Relaxed crystal structures

Zn4Be3Si3O12S (P-43n), relaxed in r2SCAN:
{"group": "P-43n", "cell": {"a": 8.102}, "sites": [["Zn", "8e", 0.1658, 0.1658, 0.1658], ["Be", "6c", 0.25, 0.5, 0], ["Si", "6d", 0.25, 0, 0.5], ["O", "24i", 0.094, 0.3622, 0.6378], ["S", "2a", 0, 0, 0]]}

Zn2SiO4 (R-3), relaxed in r2SCAN:
{"group": "R-3", "cell": {"a": 13.944, "c": 9.288}, "sites": [["Zn", "18f", 0.1922, 0.9778, 0.4184], ["Zn", "18f", 0.1925, 0.9829, 0.0844], ["Si", "18f", 0.1958, 0.9845, 0.7504], ["O", "18f", 0.2153, 0.1104, 0.75], ["O", "18f", 0.3184, 0.9965, 0.7487], ["O", "18f", 0.1287, 0.9229, 0.8965], ["O", "18f", 0.1259, 0.9179, 0.6068]]}

ZnO2 (Pa-3), relaxed in r2SCAN:
{"group": "Pa-3", "cell": {"a": 4.873}, "sites": [["Zn", "4a", 0, 0, 0], ["O", "8c", 0.4122, 0.4122, 0.4122]]}

ZnO (Pm-3n), relaxed in r2SCAN:
{"group": "Pm-3n", "cell": {"a": 5.58}, "sites": [["Zn", "6c", 0.25, 0, 0.5], ["O", "6d", 0.25, 0.5, 0]]}

Zn2SiO4 (I-42m), relaxed in r2SCAN:
{"group": "I-42m", "cell": {"a": 4.726, "c": 7.692}, "sites": [["Zn", "4d", 0, 0.5, 0.25], ["Si", "2a", 0, 0, 0], ["O", "8i", 0.2001, 0.2001, 0.1214]]}

Zn2SiO4 (I-4), relaxed in r2SCAN:
{"group": "I-4", "cell": {"a": 4.331, "c": 9.039}, "sites": [["Si", "2a", 0, 0, 0], ["Zn", "2b", 0, 0, 0.5], ["Zn", "2c", 0, 0.5, 0.25], ["O", "8g", 0.201, 0.2342, 0.1046]]}

ZnSiO3 (R-3), relaxed in r2SCAN:
{"group": "R-3", "cell": {"a": 4.748, "c": 13.773}, "sites": [["Zn", "6c", 0, 0, 0.368], ["Si", "6c", 0, 0, 0.1602], ["O", "18f", 0.3243, 0.0392, 0.2385]]}

Zn7BeSi4O16 (P2), relaxed in r2SCAN:
{"group": "P2", "cell": {"a": 6.875, "b": 6.908, "c": 6.402, "beta": 88.45}, "sites": [["Be", "1a", 0, 0.656, 0], ["Zn", "1b", 0, 0.8576, 0.5], ["Zn", "1c", 0.5, 0.3377, 0], ["Zn", "1d", 0.5, 0.1559, 0.5], ["Zn", "2e", 0.0927, 0.2704, 0.2554], ["Zn", "2e", 0.3888, 0.7506, 0.2384], ["Si", "2e", 0.7599, 0.9967, 0.1219], ["Si", "2e", 0.2483, 0.5139, 0.6418], ["O", "2e", 0.0509, 0.5122, 0.795], ["O", "2e", 0.4464, 0.5206, 0.7757], ["O", "2e", 0.2353, 0.7028, 0.4915], ["O", "2e", 0.258, 0.3168, 0.4981], ["O", "2e", 0.5548, 0.9808, 0.259], ["O", "2e", 0.9447, 0.0294, 0.2708], ["O", "2e", 0.738, 0.1894, 0.9762], ["O", "2e", 0.7991, 0.7976, 0.9845]]}

Zn19Si9O36(SO4) (P1), relaxed in r2SCAN:
{"group": "P1", "cell": {"a": 11.546, "b": 11.537, "c": 6.464, "alpha": 74.04, "beta": 73.69, "gamma": 85.43}, "sites": [["S", "1a", 0, 0, 0.5], ["Si", "1a", 0.2012, 0.406, 0.6869], ["Si", "1a", 0.4042, 0.8063, 0.8858], ["Si", "1a", 0.6036, 0.2067, 0.0895], ["Si", "1a", 0.8037, 0.6054, 0.2936], ["Si", "1a", 0.2997, 0.104, 0.0453], ["Si", "1a", 0.5048, 0.5058, 0.2362], ["Si", "1a", 0.7034, 0.9048, 0.4441], ["Si", "1a", 0.9017, 0.3047, 0.6335], ["Si", "1a", 0.1047, 0.705, 0.8365], ["Zn", "1a", 0.2506, 0.5878, 0.1918], ["Zn", "1a", 0.4504, 0.991, 0.4064], ["Zn", "1a", 0.6439, 0.3894, 0.6035], ["Zn", "1a", 0.8444, 0.7703, 0.8063], ["Zn", "1a", 0.9541, 0.8199, 0.2201], ["Zn", "1a", 0.1554, 0.2325, 0.4237], ["Zn", "1a", 0.3586, 0.6204, 0.6276], ["Zn", "1a", 0.5571, 0.0251, 0.8339], ["Zn", "1a", 0.7639, 0.4236, 0.0247], ["Zn", "1a", 0.1846, 0.9579, 0.8204], ["Zn", "1a", 0.3817, 0.359, -0.0025], ["Zn", "1a", 0.5839, 0.7621, 0.1982], ["Zn", "1a", 0.7771, 0.165, 0.4026], ["Zn", "1a", 0.9914, 0.5505, 0.598], ["Zn", "1a", 0.8247, 0.0631, 0.9591], ["Zn", "1a", 0.0232, 0.4468, 0.122], ["Zn", "1a", 0.2351, 0.851, 0.3315], ["Zn", "1a", 0.4199, 0.251, 0.5395], ["Zn", "1a", 0.6201, 0.6471, 0.7358], ["O", "1a", 0.9039, 0.9495, 0.7107], ["O", "1a", 0.0825, 0.3742, 0.8879], ["O", "1a", 0.29, 0.7615, 0.1069], ["O", "1a", 0.4946, 0.1603, 0.3169], ["O", "1a", 0.6878, 0.5604, 0.5092], ["O", "1a", 0.1059, 0.0426, 0.5493], ["O", "1a", 0.3177, 0.45, 0.7486], ["O", "1a", 0.5169, 0.8526, 0.9505], ["O", "1a", 0.7205, 0.2512, 0.145], ["O", "1a", 0.9155, 0.6517, 0.3608], ["O", "1a", 0.9518, 0.0992, 0.3534], ["O", "1a", 0.1644, 0.522, 0.4994], ["O", "1a", 0.3567, 0.918, 0.7116], ["O", "1a", 0.5557, 0.3187, 0.9165], ["O", "1a", 0.7582, 0.7219, 0.12], ["O", "1a", 0.0451, 0.8976, 0.3949], ["O", "1a", 0.2506, 0.2925, 0.5766], ["O", "1a", 0.4501, 0.6924, 0.7782], ["O", "1a", 0.6512, 0.092, 0.9833], ["O", "1a", 0.8514, 0.4968, 0.175], ["O", "1a", 0.4206, 0.1365, 0.8292], ["O", "1a", 0.6253, 0.5367, 0.0232], ["O", "1a", 0.8229, 0.9356, 0.2277], ["O", "1a", 0.0195, 0.3394, 0.415], ["O", "1a", 0.2231, 0.7379, 0.6202], ["O", "1a", 0.1854, 0.0608, 0.9945], ["O", "1a", 0.3883, 0.4771, 0.1621], ["O", "1a", 0.5858, 0.8763, 0.3744], ["O", "1a", 0.7819, 0.2824, 0.5569], ["O", "1a", 0.9886, 0.6755, 0.7614], ["O", "1a", 0.2719, 0.2223, 0.1467], ["O", "1a", 0.473, 0.6252, 0.3343], ["O", "1a", 0.6767, 0.0222, 0.5461], ["O", "1a", 0.8679, 0.4249, 0.7291], ["O", "1a", 0.0716, 0.8238, 0.9374], ["O", "1a", 0.3374, 0.9895, 0.2353], ["O", "1a", 0.5336, 0.3874, 0.4225], ["O", "1a", 0.7332, 0.7856, 0.628], ["O", "1a", 0.9345, 0.183, 0.7958], ["O", "1a", 0.1345, 0.5891, 0.0226]]}
